Relaxed structures from a DFT study of an O vacancy near the interface of Al2O3 on GaN(0001)

They can include metastable forms and reference structures, such as a clean host or a free molecule. Learned potentials proposed many of the starting structures, and made any amorphous part.

A periodic cell (Al104Ga150H8N150O157, charge +1, net moment 1 μB), relaxed in HSE06:
569
Lattice="11.037 11.47 0 -11.92 11.47 0 -0.3313 -0.3754 23.6772" pbc="T T T"
N -3.606 5.505 0.05
N 0.802 10.094 0.04
N 0.347 21.543 0.023
N 2.514 4.001 0.082
N -0.521 4.788 0.13
N 6.955 8.522 0.119
N -3.152 13.899 0.141
N 8.306 13.927 0.115
N 2.112 15.476 0.092
N -1.921 19.286 0.078
N 0.334 1.682 0.189
N 4.721 6.268 0.167
N -4.501 8.561 0.161
N -7.557 9.368 0.2
N 3.9 9.371 0.19
N 9.155 10.877 0.246
N -5.373 11.638 0.247
N 6.102 11.636 0.229
N -0.086 13.155 0.209
N -0.929 16.226 0.165
N 4.321 17.744 0.19
N 1.682 7.064 0.26
N -1.422 7.834 0.293
N -2.306 10.887 0.285
N 1.259 18.526 0.266
Ga -8.941 10.609 0.743
Ga -6.776 12.927 0.689
Ga 4.731 12.958 0.677
Ga -9.77 13.656 0.705
Ga 1.734 13.671 0.718
Ga -4.567 15.164 0.678
Ga 6.927 15.212 0.682
Ga -7.622 15.932 0.746
Ga -2.334 17.474 0.701
Ga -5.373 18.183 0.716
Ga -1 3.007 0.774
Ga 1.222 5.246 0.812
Ga -1.895 6.007 0.811
Ga -4.909 6.756 0.785
Ga 3.471 7.582 0.832
Ga 0.348 8.363 0.839
Ga 8.702 9.054 0.801
Ga 5.667 9.825 0.819
Ga 2.547 10.639 0.753
Ga -0.498 11.338 0.811
Ga 7.867 12.193 0.839
Ga -1.415 14.469 0.81
Ga 3.892 15.944 0.767
Ga 0.813 16.712 0.827
Ga 3.045 19.049 0.828
Ga -0.144 19.791 0.751
Ga -0.959 22.797 0.778
Ga -2.78 9.08 0.892
Ga -5.8 9.819 0.851
Ga -3.608 12.175 0.872
N 2.11 2.198 2.673
N -0.974 2.972 2.724
N 4.305 4.483 2.703
N 1.229 5.263 2.75
N -4.943 6.789 2.743
N 8.726 9.078 2.742
N 5.653 9.848 2.749
N -8.943 10.614 2.705
N 2.545 10.626 2.714
N -6.738 12.903 2.669
N 4.75 12.913 2.667
N 1.678 13.675 2.686
N -1.414 14.436 2.745
N -4.525 15.19 2.659
N 6.961 15.2 2.682
N 3.873 15.962 2.727
N -2.315 17.486 2.679
N -5.387 18.241 2.683
N -0.11 19.788 2.709
N -0.97 22.84 2.721
N -1.862 6.017 2.76
N 3.437 7.564 2.761
N 0.358 8.333 2.773
N -2.75 9.091 2.813
N -5.827 9.851 2.78
N -0.52 11.376 2.75
N -3.631 12.154 2.789
N 7.851 12.157 2.766
N 0.795 16.73 2.76
N 2.997 19.035 2.764
Ga 4.767 6.268 3.342
Ga -8.496 12.397 3.345
Ga -6.285 14.68 3.329
Ga 5.206 14.686 3.34
Ga -4.073 16.968 3.33
Ga 0.35 1.689 3.355
Ga 2.546 3.971 3.362
Ga -0.536 4.747 3.393
Ga -3.634 5.498 3.369
Ga 1.673 7.043 3.4
Ga -1.415 7.803 3.398
Ga -4.516 8.567 3.417
Ga 6.966 8.556 3.367
Ga -7.612 9.356 3.379
Ga 3.874 9.357 3.372
Ga 0.801 10.112 3.409
Ga -2.292 10.88 3.41
Ga 9.177 10.868 3.371
Ga -5.413 11.651 3.38
Ga 6.073 11.652 3.36
Ga 2.999 12.409 3.351
Ga -0.077 13.166 3.375
Ga -3.192 13.948 3.375
Ga 8.288 13.949 3.371
Ga 2.116 15.448 3.375
Ga -0.983 16.23 3.367
Ga 4.324 17.746 3.368
Ga 1.223 18.522 3.378
Ga -1.87 19.264 3.356
Ga 0.341 21.565 3.374
N 0.345 1.686 5.314
N 2.538 3.978 5.319
N -0.537 4.744 5.346
N -3.63 5.514 5.321
N 4.76 6.284 5.297
N 1.663 7.038 5.345
N -1.415 7.805 5.346
N 6.966 8.581 5.317
N -7.615 9.355 5.328
N 3.869 9.354 5.321
N 9.181 10.873 5.325
N 6.077 11.648 5.31
N -5.404 11.65 5.325
N -8.5 12.401 5.303
N 2.985 12.405 5.31
N -0.091 13.162 5.328
N -3.184 13.938 5.325
N 8.297 13.935 5.329
N -6.28 14.69 5.287
N 5.203 14.693 5.301
N 2.1 15.453 5.331
N -0.983 16.223 5.324
N -4.072 16.983 5.286
N 4.316 17.76 5.321
N 1.218 18.516 5.33
N -1.862 19.272 5.313
N 0.337 21.567 5.325
N -4.511 8.586 5.356
N 0.786 10.103 5.35
N -2.293 10.879 5.353
Ga 4.313 4.496 5.921
Ga 6.53 6.792 5.932
Ga 3.434 7.563 5.945
Ga 5.638 9.866 5.949
Ga 4.75 12.915 5.95
Ga -4.518 15.206 5.941
Ga 3.876 15.969 5.936
Ga 2.1 2.195 5.974
Ga -0.971 2.956 5.979
Ga 1.223 5.255 5.989
Ga -1.868 6.021 5.972
Ga -4.949 6.794 5.958
Ga 0.345 8.318 5.991
Ga -2.733 9.089 5.982
Ga 8.742 9.086 5.954
Ga -5.847 9.866 5.964
Ga -8.943 10.624 5.97
Ga 2.547 10.626 5.975
Ga -0.528 11.383 5.996
Ga 10.945 11.377 5.979
Ga -3.632 12.15 5.965
Ga 7.846 12.144 5.957
Ga -6.74 12.914 5.95
Ga 1.666 13.671 5.982
Ga -1.414 14.437 5.969
Ga 6.965 15.205 5.958
Ga 0.779 16.734 5.976
Ga -2.314 17.493 5.951
Ga 2.984 19.036 5.953
Ga -0.103 19.787 5.976
N 2.091 2.196 7.937
N -0.963 2.948 7.942
N -4.071 3.74 7.911
N 4.309 4.508 7.866
N -1.875 6.02 7.923
N -4.941 6.815 7.901
N 6.534 6.815 7.879
N -8.061 7.573 7.905
N 3.423 7.571 7.895
N 0.344 8.312 7.943
N -2.717 9.091 7.93
N 8.758 9.092 7.908
N -5.852 9.881 7.909
N 5.629 9.884 7.9
N -8.955 10.628 7.921
N 2.531 10.625 7.923
N -11.998 11.371 7.94
N -0.519 11.373 7.949
N -3.629 12.142 7.915
N 7.844 12.137 7.915
N -6.752 12.92 7.897
N 4.734 12.921 7.898
N 1.654 13.672 7.945
N -1.409 14.426 7.93
N -4.515 15.209 7.891
N 3.869 15.983 7.882
N -2.319 17.491 7.904
N -0.098 19.781 7.934
N 1.213 5.257 7.96
N 0.769 16.732 7.951
Ga -2.745 2.451 8.539
Ga 2.566 3.975 8.54
Ga -6.714 6.305 8.492
Ga 4.762 6.296 8.479
Ga -4.505 8.619 8.519
Ga 6.972 8.618 8.502
Ga -7.623 9.366 8.539
Ga 3.862 9.359 8.534
Ga -5.411 11.673 8.55
Ga -3.189 13.927 8.534
Ga -6.291 14.702 8.503
Ga 5.187 14.703 8.513
Ga 2.122 15.458 8.543
Ga -4.087 16.996 8.537
Ga 0.345 1.664 8.629
Ga -0.578 4.745 8.579
Ga -3.641 5.53 8.562
Ga 1.673 7.054 8.571
Ga -1.416 7.788 8.587
Ga -10.694 10.081 8.612
Ga 0.787 10.082 8.611
Ga -2.288 10.881 8.578
Ga 9.191 10.881 8.567
Ga 6.063 11.674 8.565
Ga -8.503 12.398 8.587
Ga 2.984 12.396 8.573
Ga -0.104 13.141 8.613
Ga -1.018 16.22 8.566
Ga 1.228 18.522 8.578
Ga -1.86 19.261 8.563
N -6.702 6.331 10.416
N 4.772 6.316 10.405
N 6.98 8.675 10.437
N -6.293 14.725 10.434
N 5.177 14.726 10.447
N -2.743 2.459 10.477
N 2.594 3.975 10.502
N -3.674 5.539 10.527
N -1.414 7.758 10.541
N -4.494 8.676 10.451
N -7.633 9.384 10.479
N 3.848 9.369 10.476
N -2.265 10.894 10.524
N 9.215 10.894 10.518
N -5.431 11.725 10.493
N 6.026 11.731 10.527
N -8.525 12.395 10.548
N 2.958 12.388 10.529
N -3.189 13.935 10.474
N 2.147 15.459 10.513
N -1.053 16.218 10.546
N -4.121 17.004 10.499
N -1.857 19.232 10.518
N 0.342 1.631 10.633
N -0.609 4.745 10.556
N 1.691 7.03 10.555
N -10.682 10.015 10.582
N 0.797 10.022 10.576
N -0.115 13.113 10.607
N 1.25 18.49 10.574
Ga -4.091 3.723 11.046
Ga 1.218 5.218 11.001
Ga 6.5 6.875 11.043
Ga 0.764 16.684 11.037
Ga -1.007 2.93 11.143
Ga 4.369 4.553 11.068
Ga -4.972 6.884 11.079
Ga -7.992 7.599 11.086
Ga 3.481 7.581 11.08
Ga -2.708 9.118 11.091
Ga 8.768 9.118 11.064
Ga -5.854 9.935 11.06
Ga 5.618 9.926 11.068
Ga 1.671 13.674 11.137
Ga -1.46 14.405 11.136
Ga -4.536 15.193 11.054
Ga 3.93 16.042 11.074
Ga 2.119 2.216 11.208
Ga -8.947 10.612 11.223
Ga 2.534 10.605 11.203
Ga -3.643 12.148 11.169
Ga 7.834 12.148 11.17
Ga -6.77 12.987 11.162
Ga 4.674 13.008 11.194
Ga -2.398 17.5 11.216
Ga -0.111 19.702 11.248
Ga -1.95 6.027 11.269
Ga 0.335 8.239 11.25
Ga -11.99 11.265 11.303
Ga -0.515 11.277 11.288
H -3.602 12.124 12.71
H 7.883 12.104 12.71
O 1.102 5.043 12.836
O -4.896 7.428 12.839
O 6.554 7.395 12.811
O 3.863 7.486 12.889
O -7.587 7.558 12.887
O -2.392 8.991 12.924
O 5.296 9.985 12.885
O -6.157 10.054 12.872
O 6.866 14.832 12.87
O -4.594 14.862 12.889
O -7.17 16.223 12.922
O 4.343 16.3 12.915
O 0.57 16.454 12.883
O -2.86 20.454 12.901
O 1.851 2.48 13.05
O -7.086 13.365 12.953
O 4.233 13.515 12.978
O 1.417 13.844 12.979
O -1.082 3.01 13.081
O -2.449 6.161 13.131
O -0.244 10.742 13.091
O -8.942 10.821 13.116
O 2.555 10.831 13.084
O -1.518 14.47 13.097
O -2.928 17.634 13.074
O -0.689 22.151 13.114
O 0.235 7.872 13.164
O -0.243 19.297 13.151
Al -3.82 19.185 13.616
Al -3.332 7.703 13.659
Al 0.142 14.914 13.736
Al 0.513 3.601 13.787
Al 5.262 8.37 13.793
Al -6.181 8.45 13.806
Al -6.315 14.765 13.758
Al 5.177 14.838 13.753
Al -2.753 2.908 13.89
Al 4.016 6.049 13.918
Al 0.837 6.391 13.936
Al -7.317 10.976 13.945
Al -3.192 14.399 13.913
Al 3.609 17.594 13.907
Al 4.135 10.869 13.976
Al 0.373 17.836 13.966
Al -1.358 20.663 14.05
Al -0.899 9.237 14.066
Al 1.129 11.175 14.296
Al -10.353 11.05 14.359
Al 2.558 13.837 14.375
Al -9.094 13.852 14.548
O 1.993 17.676 14.732
O -0.288 5.241 14.821
O 2.423 6.201 14.773
O 6.937 8.629 14.832
O -4.493 8.661 14.849
O -3.255 12.835 14.771
O 8.23 12.805 14.753
Al -2.596 17.219 14.778
Al -2.14 5.762 14.905
O 5.099 6.829 15.047
O 4.245 9.395 14.997
O -7.197 9.493 14.978
O 5.109 11.948 14.981
O -6.357 11.986 15.034
O -7.798 15.039 15.011
O 3.725 15.09 14.993
O -0.795 16.898 14.982
O -6.403 6.917 15.074
O -1.819 7.649 15.1
O -2.34 19.102 15.052
O 0.438 0.723 15.214
O -2.502 4.043 15.171
O 0.721 9.666 15.228
O 9.412 10.226 15.229
O -2.009 10.298 15.228
O -8.841 12.196 15.224
O 2.652 12.202 15.174
O -0.005 12.293 15.19
O 6.24 14.461 15.216
O -2.931 15.543 15.205
O -5.24 14.506 15.255
O 1.012 14.604 15.273
O 0.187 20.991 15.292
O 1.334 3.116 15.364
Al -1.75 12.03 15.393
Al 9.71 11.953 15.377
O -3.955 5.968 15.646
Al -4.874 12.687 15.608
Al 6.583 12.669 15.582
O -4.321 17.468 15.729
Al -3.486 9.669 15.934
Al 7.88 9.7 15.901
Al 6.476 7.334 16.118
Al -4.959 7.362 16.116
Al -4.009 4.246 16.284
Al -4.425 15.748 16.347
Al 2.398 6.482 16.522
O 7.234 11.143 16.546
Al -7.388 12.33 16.514
Al 4.064 12.324 16.484
Al 2.057 18.01 16.468
Al 0.622 1.946 16.647
Al -0.183 5.041 16.623
O -4.193 11.12 16.564
Al 0.233 13.574 16.605
Al 4.048 9.149 16.688
Al -7.364 9.21 16.663
Al -7.556 15.434 16.736
Al 3.895 15.442 16.719
O -1.148 1.423 16.845
O -8.793 8.236 16.841
O -1.568 13.087 16.801
Al -0.646 16.79 16.78
Al -2.42 19.206 16.841
O -1.76 5.834 16.945
O 0.738 6.445 16.93
O 2.554 8.216 16.856
Al 0.983 9.159 16.883
O 0.348 18.246 16.854
Al 0.468 20.289 16.929
Al -1.841 7.62 17.014
O -3.48 8.304 17.072
O 7.896 8.362 17.083
O -5.737 12.945 17.223
O 5.692 12.925 17.195
O -8.09 13.842 17.293
O 3.373 13.846 17.276
O 3.24 5.215 17.415
O 5.305 8.032 17.364
O -6.1 8.109 17.356
O -0.691 8.914 17.427
O 3.971 10.763 17.445
O -5.985 16.008 17.418
O 5.481 15.999 17.355
O 2.78 16.706 17.395
O -2.156 17.565 17.38
O -0.036 3.532 17.507
O -7.448 10.789 17.491
O -0.325 15.212 17.49
O -1.258 20.244 17.621
O -2.97 3.83 17.764
O -3.361 15.413 17.841
Al -1.908 2.47 18.014
Al -2.376 13.996 18.04
Al -4.751 11.847 18.073
Al 6.692 11.863 18.079
O -10.389 12.85 18.13
O 1.04 12.947 18.132
O -9.953 9.78 18.452
O 1.563 9.903 18.468
Al -2.414 5.372 18.687
O 8.049 12.672 18.745
O -3.413 12.697 18.751
O -1.775 7.233 18.983
Al -8.676 13.763 18.951
Al 2.901 13.822 18.976
Al -2.838 16.9 18.965
Al -6.377 7.704 19.057
Al 5.06 7.676 19.09
Al -1.193 9.334 19.099
O 5.892 10.785 19.227
Al -10.388 11.392 19.18
Al 1.097 11.505 19.194
Al -6.075 16.1 19.247
Al 5.474 16.122 19.178
O 2.118 3.68 19.342
Al 4.072 10.669 19.342
O -5.533 10.85 19.294
O -0.62 11.056 19.283
Al -1.668 20.766 19.305
O -1.076 22.485 19.337
Al 0.291 3.478 19.389
O -0.769 4.974 19.432
Al 2.892 5.332 19.368
O -6.797 6.032 19.395
O 4.62 6.012 19.432
O 1.669 6.672 19.45
O -7.69 8.848 19.443
O 3.742 8.829 19.404
O 8.659 10.146 19.381
O -2.78 10.154 19.357
Al -7.352 10.677 19.377
Al -0.065 14.951 19.361
O 1.753 15.174 19.362
Al 2.537 16.804 19.381
O -0.92 2.199 19.496
O -1.339 13.715 19.469
O -1.125 16.466 19.537
O 1.288 18.119 19.475
Al 1.932 8.475 19.636
O -8.524 12.061 19.61
O 2.948 12.099 19.58
O -3.931 5.218 19.703
Al -2.037 12.006 19.654
Al 9.413 11.982 19.673
O -7.113 14.691 19.699
O 4.399 14.763 19.669
Al 1.553 19.931 19.665
Al -0.198 6.682 19.797
O -4.962 8.121 19.947
Al -4.341 9.705 19.876
Al 7.095 9.69 19.863
O -4.418 16.611 19.879
O -2.357 18.668 19.87
O 6.522 8.061 19.967
Al -0.516 18.114 20.012
O 0.111 8.526 20.062
O -0.252 19.95 20.134
O -10.32 11.175 21.125
O 1.136 11.219 21.135
O 0.513 3.624 21.308
O 2.97 5.161 21.3
O 3.962 10.64 21.31
O 6.302 13.57 21.348
O 0.171 15.032 21.318
O 2.646 16.613 21.314
O -7.458 10.657 21.35
O -2.594 12.096 21.395
O 8.87 12.12 21.404
O -4.989 14.154 21.442
O -0.69 6.325 21.545
O -9.384 8.671 21.484
O 2.026 8.675 21.458
O -6.279 16.267 21.549
O 5.381 16.258 21.548
O -2.514 3.87 21.589
O -4.219 9.772 21.645
O 7.198 9.79 21.631
O -8.542 13.762 21.569
O 3.01 13.758 21.555
Al 4.822 14.429 21.566
Al -6.769 14.473 21.59
O -2.764 15.263 21.595
O -1.869 20.81 21.628
Al -3.867 5.141 21.657
O -3.444 6.93 21.731
O 4.783 7.679 21.723
O -1.435 9.267 21.744
Al -8.764 11.922 21.68
Al 2.723 11.944 21.685
Al -4.465 16.022 21.657
O -0.91 17.745 21.735
O -6.622 7.651 21.756
Al 0.479 9.617 21.766
Al -2.276 18.977 21.813
Al 0.071 21.066 21.77
Al 2.2 3.652 21.873
Al -0.875 4.531 21.927
Al -4.828 8.077 21.899
Al 6.584 8.105 21.894
Al 7.911 13.615 21.906
Al 1.85 15.112 21.879
Al 4.388 5.945 21.987
Al -7.772 9.025 22.026
Al 3.635 9.04 22.016
Al -3.405 13.609 21.959
Al -1.179 15.968 21.972
Al 4.061 17.378 22.013
Al -1.835 7.528 22.146
Al -2.692 10.47 22.148
Al 8.756 10.488 22.105
H -0.023 1.295 22.848
H 1.343 6.712 22.919
H -5.677 11.186 22.908
H 5.806 11.238 22.887
H -0.424 12.77 22.868
H 0.917 18.14 22.926
N -6.672 14.305 23.648
N -4.394 16.544 23.606
N -8.838 11.97 23.655
N 2.66 11.988 23.657
N 4.835 14.341 23.663
